Relaxed surfaces of KSi3As3 (Pbam)

Miller indices refer to the conventional cell with roughly a = 10.1 Å, b = 19.4 Å, c = 3.7 Å. A slab's termination, or an adsorbate's site, needn't be the most stable one. Unless it was free, the lattice is the bulk crystal's, which may come from another functional.

A (010) slab (12 As, 4 K and 12 Si atoms), relaxed in r2SCAN:
28
Lattice="3.682 0 0 0 10.1027 0 0 0 32.7621" pbc="T T F"
As 1.841 9.045 7.731
K 0 1.711 8.104
Si 0 8.356 8.975
As 0 5.954 9.374
As 1.841 2.221 10.842
Si 1.841 6.015 10.88
Si 0 8.974 11.247
Si 0 1.12 11.881
Si 1.841 4.148 12.279
As 1.841 7.925 12.343
As 0 4.182 13.78
Si 0 1.782 14.129
K 0 8.223 15.329
As 1.841 1.073 15.381
K 0 3.172 17.433
As 1.841 6.125 17.381
Si 0 6.833 18.633
As 0 9.233 18.983
As 1.841 2.874 20.419
Si 1.841 9.199 20.483
Si 0 6.171 20.881
Si 0 3.923 21.516
Si 1.841 0.963 21.882
As 1.841 7.272 21.92
As 0 0.902 23.388
Si 0 3.305 23.787
K 0 6.762 24.658
As 1.841 3.994 25.031
